Relaxed structures: Pmmn Cu3Sn(100) on Fm-3m Rh(111)

1 cell of Cu3Sn(100) on 4 of Rh(111), with [001] along [1-21]; the film is strained by −1.7% and −2.3% in the plane and +2.4% along its normal. The learned potential PET-MAD placed the film on the substrate, for up to three pairs of terminations. DFT then relaxed up to 6 Å on each side of the interface, with the rest of the substrate held and the rest of the film rigid, and the same atoms of each slab alone.

The interface (18 Cu, 24 Rh and 6 Sn atoms), relaxed in r2SCAN+rVV10:
48
Lattice="0 4.6473 0 -5.3662 0 0 0 0 38.4" pbc="T T F"
Rh -4.022 0.774 7.132
Rh -1.339 0.774 7.132
Rh -5.364 3.098 7.132
Rh -2.681 3.098 7.132
Rh -5.365 1.547 9.271
Rh -2.682 1.547 9.271
Rh -4.024 3.871 9.271
Rh -1.341 3.871 9.271
Rh -5.36 0.005 11.434
Rh -2.677 0.005 11.434
Rh -4.019 2.328 11.434
Rh -1.336 2.328 11.434
Rh -4.018 0.777 13.625
Rh -1.337 0.777 13.625
Rh -5.361 3.1 13.624
Rh -2.678 3.099 13.633
Rh -5.36 1.55 15.794
Rh -2.677 1.553 15.804
Rh -4.021 3.881 15.804
Rh -1.334 3.881 15.804
Rh -5.36 0.014 17.984
Rh -4.04 2.335 17.971
Rh -1.314 2.335 17.971
Rh -2.677 4.622 17.988
Cu -4.071 3.861 20.149
Cu -1.282 3.861 20.149
Cu -5.359 1.609 20.153
Sn -2.676 1.551 20.151
Sn -5.359 0.024 22.336
Cu -4.008 2.368 22.338
Cu -1.343 2.368 22.338
Cu -2.676 4.553 22.326
Sn -2.675 1.525 24.541
Cu -5.358 1.677 24.521
Cu -4.013 3.846 24.527
Cu -1.337 3.846 24.527
Sn -5.357 0.045 26.708
Cu -4.02 2.38 26.734
Cu -1.332 2.38 26.734
Cu -2.674 4.547 26.751
Cu -5.358 1.622 28.907
Sn -2.675 1.57 28.898
Cu -4.07 3.885 28.919
Cu -1.279 3.884 28.919
Cu -4.032 2.364 31.019
Cu -1.317 2.363 31.019
Cu -2.675 4.577 31.017
Sn -5.36 0.029 31.357

The strained slab of Pmmn Cu3Sn(100) alone (18 Cu and 6 Sn atoms), relaxed in r2SCAN+rVV10:
24
Lattice="0 4.6473 0 -5.3662 0 0 0 0 25.6" pbc="T T F"
Sn -2.674 1.563 7.046
Cu -5.357 1.657 7.348
Cu -4.026 3.869 7.348
Cu -1.324 3.869 7.348
Sn -5.358 0.031 9.479
Cu -3.956 2.35 9.479
Cu -1.393 2.35 9.479
Cu -2.675 4.608 9.459
Sn -2.675 1.522 11.707
Cu -5.358 1.678 11.669
Cu -4.014 3.847 11.668
Cu -1.336 3.847 11.668
Sn -5.357 0.039 13.863
Cu -4.02 2.374 13.889
Cu -1.333 2.374 13.889
Cu -2.675 4.541 13.906
Cu -5.358 1.616 16.062
Sn -2.675 1.564 16.053
Cu -4.071 3.879 16.074
Cu -1.279 3.878 16.074
Cu -4.033 2.358 18.175
Cu -1.317 2.357 18.174
Cu -2.675 4.571 18.172
Sn -5.36 0.023 18.512
